Relaxed structures from a DFT study of these cases:
- Sn in place of one W atom 3.1 Å below the Si-terminated tetragonal WSi2(112) surface
- Sn in place of one W atom 5.1 Å below the Si-terminated tetragonal WSi2(112) surface

They can include metastable forms, forms that only their symmetry keeps from distorting, and reference structures, such as a clean host or a free molecule. Many lattices were held, and may come from another functional. Learned potentials proposed many of the starting structures, and made any amorphous part.

A slab (48 Si, 1 Sn and 19 W atoms), relaxed in rev-vdW-DF2 with the first 20 atoms held:
68
Lattice="9.1245 0 0 -4.5622 9.0855 0 0 0 24" pbc="T T F"
Si 2.281 3.577 5.5
Si 6.843 3.577 5.5
Si -2.281 8.12 5.5
Si 2.281 8.12 5.5
Si 0 2.423 6.17
Si 4.562 2.423 6.17
Si 0 6.966 6.17
Si 4.562 6.966 6.17
W 2.281 1.302 6.821
W 6.843 1.302 6.821
W -2.281 5.844 6.821
W 2.281 5.844 6.821
Si 0 0.18 7.473
Si 4.562 0.18 7.473
Si 0 4.723 7.473
Si 4.562 4.723 7.473
Si 2.281 3.569 8.143
Si 6.843 3.569 8.143
Si -2.281 8.111 8.143
Si 2.281 8.111 8.143
W -0.008 2.437 8.82
W 4.569 2.437 8.818
W 0.005 6.985 8.815
W 4.56 6.984 8.811
Si 2.281 1.303 9.417
Si 6.841 1.299 9.424
Si -2.282 5.848 9.416
Si 2.283 5.847 9.44
Si 0 0.151 10.114
Si 4.562 0.157 10.103
Si 0.009 4.704 10.113
Si 4.559 4.699 10.111
W 2.282 3.561 10.754
W 6.844 3.576 10.788
W -2.292 8.118 10.772
W 2.29 8.103 10.798
Si 0.013 2.433 11.429
Si 0.001 6.988 11.444
Si 4.568 6.979 11.432
Si 4.556 2.445 11.461
Si 2.292 1.309 12.093
Si 6.828 1.3 12.11
Si -2.269 5.849 12.105
Si 2.283 5.804 12.165
W 4.573 0.156 12.71
W 0.011 4.702 12.734
W 4.554 4.715 12.744
W -0.011 0.16 12.788
Si 2.292 8.112 13.341
Si 6.843 3.546 13.374
Si 2.267 3.585 13.37
Si -2.246 8.098 13.371
Si -0.008 2.46 14.087
Si 4.591 6.935 14.088
Si -0.022 6.977 14.112
Si 4.473 2.559 14.271
W 2.246 1.244 14.627
W 6.821 1.26 14.658
W -2.241 5.773 14.671
Si 4.503 0.354 15.339
Si 0.063 4.693 15.39
Si 4.487 4.821 15.416
Si -0.092 0.205 15.465
Si 1.781 7.804 15.653
Si 6.592 3.483 15.849
Si -2.642 7.964 15.832
Si 0.881 2.49 16.394
Sn 2.274 5.477 16.977

A slab (48 Si, 1 Sn and 19 W atoms), relaxed in rev-vdW-DF2 with the first 20 atoms held:
68
Lattice="9.1245 0 0 -4.5622 9.0855 0 0 0 24" pbc="T T F"
Si 2.281 3.577 5.5
Si 6.843 3.577 5.5
Si -2.281 8.12 5.5
Si 2.281 8.12 5.5
Si 0 2.423 6.17
Si 4.562 2.423 6.17
Si 0 6.966 6.17
Si 4.562 6.966 6.17
W 2.281 1.302 6.821
W 6.843 1.302 6.821
W -2.281 5.844 6.821
W 2.281 5.844 6.821
Si 0 0.18 7.473
Si 4.562 0.18 7.473
Si 0 4.723 7.473
Si 4.562 4.723 7.473
Si 2.281 3.569 8.143
Si 6.843 3.569 8.143
Si -2.281 8.111 8.143
Si 2.281 8.111 8.143
W -0.008 2.436 8.821
W 4.572 2.436 8.815
W 0.002 6.984 8.811
W 4.558 6.985 8.811
Si 2.278 1.302 9.417
Si 6.845 1.298 9.428
Si -2.279 5.848 9.416
Si 2.278 5.85 9.438
Si 4.564 0.149 10.111
Si 0.001 0.154 10.109
Si 0.007 4.701 10.11
Si 4.555 4.706 10.1
W 2.278 3.562 10.747
W 6.845 3.573 10.792
W -2.273 8.121 10.766
W 2.278 8.104 10.821
Si 4.547 2.434 11.417
Si 0.003 6.982 11.442
Si 4.557 6.991 11.435
Si 0.01 2.444 11.468
Si 2.274 1.309 12.097
Si 6.847 1.291 12.103
Si 2.283 5.809 12.149
Si -2.281 5.853 12.095
W 0.008 4.712 12.735
W 4.561 4.703 12.699
W -0.02 0.149 12.759
W 4.575 0.164 12.772
Si 2.283 3.595 13.357
Si 6.857 3.567 13.375
Si -2.289 8.11 13.367
Si 2.299 8.127 13.476
Si 4.553 2.467 14.035
Si -0.029 6.947 14.093
Si 4.605 6.971 14.056
Si 0.089 2.512 14.301
W 2.326 1.266 14.634
W 6.838 1.328 14.692
W -2.317 5.798 14.671
Si 4.477 4.76 15.33
Si 0.077 0.209 15.375
Si 4.641 0.181 15.417
Si 0.079 4.836 15.398
Si 6.981 3.554 15.862
Si -2.003 8.023 15.863
Sn 2.328 6.473 15.981
Si 3.704 2.565 16.354
Si 2.756 9.029 16.842

A slab (48 Si, 1 Sn and 19 W atoms), relaxed in rev-vdW-DF2 with the first 20 atoms held:
68
Lattice="9.1245 0 0 -4.5622 9.0855 0 0 0 24" pbc="T T F"
Si 2.281 3.577 5.5
Si 6.843 3.577 5.5
Si -2.281 8.12 5.5
Si 2.281 8.12 5.5
Si 0 2.423 6.17
Si 4.562 2.423 6.17
Si 0 6.966 6.17
Si 4.562 6.966 6.17
W 2.281 1.302 6.821
W 6.843 1.302 6.821
W -2.281 5.844 6.821
W 2.281 5.844 6.821
Si 0 0.18 7.473
Si 4.562 0.18 7.473
Si 0 4.723 7.473
Si 4.562 4.723 7.473
Si 2.281 3.569 8.143
Si 6.843 3.569 8.143
Si -2.281 8.111 8.143
Si 2.281 8.111 8.143
W 0.001 2.427 8.801
W -0.001 6.979 8.838
W 4.561 6.985 8.824
W 4.562 2.448 8.86
Si 2.278 1.3 9.423
Si 6.845 1.3 9.422
Si -2.286 5.839 9.411
Si 2.284 5.84 9.414
Si 0 0.157 10.109
Si 4.563 0.166 10.126
Si 0 4.668 10.095
Si 4.563 4.716 10.12
W 2.277 3.571 10.787
W 6.847 3.571 10.783
W -2.29 8.105 10.786
W 2.29 8.107 10.787
Si 0 2.424 11.377
Si 0 7.057 11.436
Si 4.562 2.434 11.498
Si 4.562 7.011 11.457
Si 2.287 1.292 12.115
Si 6.837 1.294 12.113
Si -2.357 5.856 12.083
Si 2.36 5.857 12.087
W 0.001 0.208 12.75
W 4.565 4.732 12.742
W 4.563 0.142 12.755
Sn 0.002 4.805 13.147
Si 2.517 3.503 13.368
Si 6.615 3.503 13.37
Si -2.24 8.095 13.4
Si 2.244 8.097 13.406
Si 4.561 7.001 14.214
Si -0.004 2.308 14.294
Si 4.562 2.545 14.558
Si 0.001 7.147 14.598
W 2.284 1.269 14.693
W 6.84 1.27 14.687
W -2.301 5.838 14.686
W 2.306 5.841 14.682
Si -0.005 0.129 15.373
Si 4.565 0.247 15.425
Si 4.563 4.784 15.445
Si 1.745 3.53 15.761
Si 7.35 3.525 15.785
Si -2.418 8.046 15.968
Si 2.395 8.05 15.99
Si -0.02 5.168 16.348

A slab (48 Si, 1 Sn and 19 W atoms), relaxed in rev-vdW-DF2 with the first 20 atoms held:
68
Lattice="9.1245 0 0 -4.5622 9.0855 0 0 0 24" pbc="T T F"
Si 2.281 3.577 5.5
Si 6.843 3.577 5.5
Si -2.281 8.12 5.5
Si 2.281 8.12 5.5
Si 0 2.423 6.17
Si 4.562 2.423 6.17
Si 0 6.966 6.17
Si 4.562 6.966 6.17
W 2.281 1.302 6.821
W 6.843 1.302 6.821
W -2.281 5.844 6.821
W 2.281 5.844 6.821
Si 0 0.18 7.473
Si 4.562 0.18 7.473
Si 0 4.723 7.473
Si 4.562 4.723 7.473
Si 2.281 3.569 8.143
Si 6.843 3.569 8.143
Si -2.281 8.111 8.143
Si 2.281 8.111 8.143
W 0 2.428 8.802
W -0.003 6.976 8.836
W 4.563 6.987 8.824
W 4.562 2.443 8.852
Si 2.276 1.297 9.421
Si 6.848 1.298 9.42
Si -2.284 5.836 9.408
Si 2.283 5.839 9.409
Si -0.002 0.165 10.114
Si 4.565 0.155 10.138
Si 0.003 4.675 10.127
Si 4.562 4.717 10.112
W 2.278 3.569 10.781
W 6.849 3.572 10.782
W -2.276 8.102 10.784
W 2.276 8.103 10.779
Si 0.001 2.46 11.404
Si 0.002 7.025 11.444
Si 4.557 2.423 11.455
Si 4.559 7.018 11.459
Si 2.263 1.29 12.098
Si 6.859 1.289 12.104
Si -2.355 5.848 12.08
Si 2.341 5.852 12.074
W -0.01 0.208 12.74
W 4.557 4.7 12.721
W 4.567 0.151 12.796
Si 6.661 3.525 13.35
Si 2.444 3.536 13.366
Sn -0.005 4.888 13.377
Si -2.231 8.087 13.39
Si 2.237 8.099 13.414
Si 4.581 2.438 14.131
Si 4.555 7.024 14.192
Si 0.043 2.322 14.422
W 2.31 1.26 14.658
W 6.862 1.293 14.666
W -2.381 5.833 14.674
W 2.367 5.865 14.652
Si 0.002 7.181 14.735
Si 0.006 0.127 15.37
Si 4.538 4.734 15.394
Si 4.596 0.335 15.521
Si -1.762 3.578 15.73
Si 1.69 3.642 15.816
Si -2.394 8.024 15.911
Si 2.461 8.02 15.992
Si 3.844 2.58 16.57

A slab (48 Si, 1 Sn and 19 W atoms), relaxed in rev-vdW-DF2 with the first 20 atoms held:
68
Lattice="9.1245 0 0 -4.5622 9.0855 0 0 0 24" pbc="T T F"
Si 2.281 3.577 5.5
Si 6.843 3.577 5.5
Si -2.281 8.12 5.5
Si 2.281 8.12 5.5
Si 0 2.423 6.17
Si 4.562 2.423 6.17
Si 0 6.966 6.17
Si 4.562 6.966 6.17
W 2.281 1.302 6.821
W 6.843 1.302 6.821
W -2.281 5.844 6.821
W 2.281 5.844 6.821
Si 0 0.18 7.473
Si 4.562 0.18 7.473
Si 0 4.723 7.473
Si 4.562 4.723 7.473
Si 2.281 3.569 8.143
Si 6.843 3.569 8.143
Si -2.281 8.111 8.143
Si 2.281 8.111 8.143
W 0.001 2.433 8.854
W 4.56 2.433 8.854
W 0 6.986 8.853
W 4.562 6.986 8.853
Si 2.282 5.77 9.343
Si 2.28 1.329 9.42
Si 6.842 1.393 9.379
Si -2.282 5.838 9.447
Si 0.132 0.184 10.12
Si 4.428 0.185 10.118
Si 0.003 4.709 10.141
Si 4.558 4.71 10.141
W 2.281 3.592 10.791
W 6.841 3.56 10.815
W -2.281 8.113 10.798
Sn 2.279 8.147 10.919
Si 0 2.445 11.511
Si 4.563 2.447 11.513
Si -0.131 6.963 11.536
Si 4.695 6.964 11.537
Si 2.281 1.297 12.136
Si -2.28 5.811 12.163
Si 2.281 5.75 12.239
Si 6.843 1.425 12.293
W -0.02 0.152 12.762
W 4.581 0.152 12.761
W -0.002 4.706 12.769
W 4.565 4.708 12.771
Si 2.281 3.537 13.429
Si -2.283 8.088 13.424
Si 6.842 3.594 13.472
Si 2.28 8.133 13.685
Si 0.001 2.488 14.354
Si 4.557 2.491 14.355
Si -0.008 7.014 14.359
Si 4.561 7.015 14.366
W 2.281 1.258 14.68
W -2.282 5.824 14.724
W 2.279 5.808 14.734
W 6.841 1.316 14.767
Si -0.033 0.186 15.427
Si 4.557 0.187 15.42
Si -0.002 4.726 15.419
Si 4.548 4.725 15.42
Si 2.24 3.484 15.974
Si 6.804 3.526 16.03
Si -2.4 8.054 15.983
Si 2.137 8.037 16.178
